Relaxed structures from a DFT study of the reaction Mo((CH3)3CN)2(N(CH3)2)2* → Mo((CH3)3CN)2(N(CH3)2)* + N(CH3)2* on Mo(110) precovered with 9.1 NH per nm²

They can include metastable forms and reference structures, such as a clean host or a free molecule. Learned potentials proposed many of the starting structures, and made any amorphous part.

A slab (H16Mo100N16), relaxed in rev-vdW-DF2 with the first 50 atoms held:
132
Lattice="13.6343 0 0 -4.5448 12.8545 0 0 0 27.5" pbc="T T F"
Mo 0 0 6
Mo 2.727 0 6
Mo 5.454 0 6
Mo 8.181 0 6
Mo 10.907 0 6
Mo -0.909 2.571 6
Mo 1.818 2.571 6
Mo 4.545 2.571 6
Mo 7.272 2.571 6
Mo 9.998 2.571 6
Mo -1.818 5.142 6
Mo 0.909 5.142 6
Mo 3.636 5.142 6
Mo 6.363 5.142 6
Mo 9.089 5.142 6
Mo -2.727 7.713 6
Mo 0 7.713 6
Mo 2.727 7.713 6
Mo 5.454 7.713 6
Mo 8.181 7.713 6
Mo -3.636 10.284 6
Mo -0.909 10.284 6
Mo 1.818 10.284 6
Mo 4.545 10.284 6
Mo 7.272 10.284 6
Mo 0.909 1.286 8.226
Mo 3.636 1.286 8.226
Mo 6.363 1.286 8.226
Mo 9.089 1.286 8.226
Mo 11.816 1.286 8.226
Mo 0 3.856 8.226
Mo 2.727 3.856 8.226
Mo 5.454 3.856 8.226
Mo 8.181 3.856 8.226
Mo 10.907 3.856 8.226
Mo -0.909 6.427 8.226
Mo 1.818 6.427 8.226
Mo 4.545 6.427 8.226
Mo 7.272 6.427 8.226
Mo 9.999 6.427 8.226
Mo -1.818 8.998 8.226
Mo 0.909 8.998 8.226
Mo 3.636 8.998 8.226
Mo 6.363 8.998 8.226
Mo 9.089 8.998 8.226
Mo -2.727 11.569 8.226
Mo 0 11.569 8.226
Mo 2.727 11.569 8.226
Mo 5.454 11.569 8.226
Mo 8.181 11.569 8.226
Mo 8.165 0 10.444
Mo -0.892 2.536 10.449
Mo 4.58 2.544 10.43
Mo 7.282 2.548 10.431
Mo 9.987 2.553 10.404
Mo -1.797 5.122 10.44
Mo 6.41 5.157 10.443
Mo 1.832 10.29 10.432
Mo 4.566 10.299 10.431
Mo 7.294 10.273 10.433
Mo -1.829 12.815 10.447
Mo 0.922 12.848 10.431
Mo 1.862 2.53 10.476
Mo 0.958 5.109 10.478
Mo 3.69 5.115 10.483
Mo 9.115 5.129 10.46
Mo -2.724 7.709 10.457
Mo 0.018 7.7 10.453
Mo 2.759 7.717 10.479
Mo 5.48 7.735 10.487
Mo 8.199 7.721 10.465
Mo -0.907 10.275 10.453
Mo 9.99 10.269 10.463
Mo 6.354 12.848 10.451
Mo 9.08 12.825 10.479
Mo 3.693 1.007 12.647
Mo 9.077 1.303 12.574
Mo 11.739 1.391 12.617
Mo 5.765 3.865 12.643
Mo 11.088 3.864 12.623
Mo 2.674 11.545 12.564
Mo 5.396 11.571 12.551
Mo 0.932 1.291 12.75
Mo 6.331 1.294 12.658
Mo 8.41 3.837 12.658
Mo 0.182 3.878 12.677
Mo 1.94 6.32 12.746
Mo 4.636 6.345 12.743
Mo -0.815 6.385 12.734
Mo 7.387 6.424 12.744
Mo 0.854 8.878 12.68
Mo 3.53 8.967 12.702
Mo 6.259 9.01 12.701
Mo 0.05 11.388 12.667
Mo -2.728 11.494 12.745
Mo 8.106 11.663 12.696
Mo 3.001 3.682 12.755
Mo 10.112 6.433 12.754
Mo -1.856 8.908 12.752
Mo 9.023 9.037 12.784
N 4.646 2.498 13.809
N 12.992 0.496 13.921
N 4.874 8.089 13.932
N 2.254 0.298 13.962
N 1.434 2.918 13.956
N 3.246 5.369 13.978
N 5.989 5.439 13.971
N 8.7 5.408 13.952
N 11.425 5.407 13.956
N 0.505 5.458 13.962
N -0.516 8.01 13.973
N 2.178 8.039 13.954
N 7.577 8.121 13.975
N 10.345 8.075 14.017
N -1.35 10.586 13.957
N 9.37 10.724 13.977
H 4.659 2.494 14.837
H 13.049 0.437 14.943
H 2.326 0.264 14.985
H 1.46 2.931 14.983
H 0.572 5.373 14.982
H 3.295 5.353 15.004
H 6.039 5.391 14.995
H 8.761 5.366 14.975
H 11.515 5.355 14.977
H -0.399 7.967 14.991
H 2.233 7.969 14.976
H 4.948 8.008 14.952
H 10.411 8.035 15.041
H 7.594 8.062 14.999
H -1.298 10.522 14.979
H 9.421 10.729 15.002
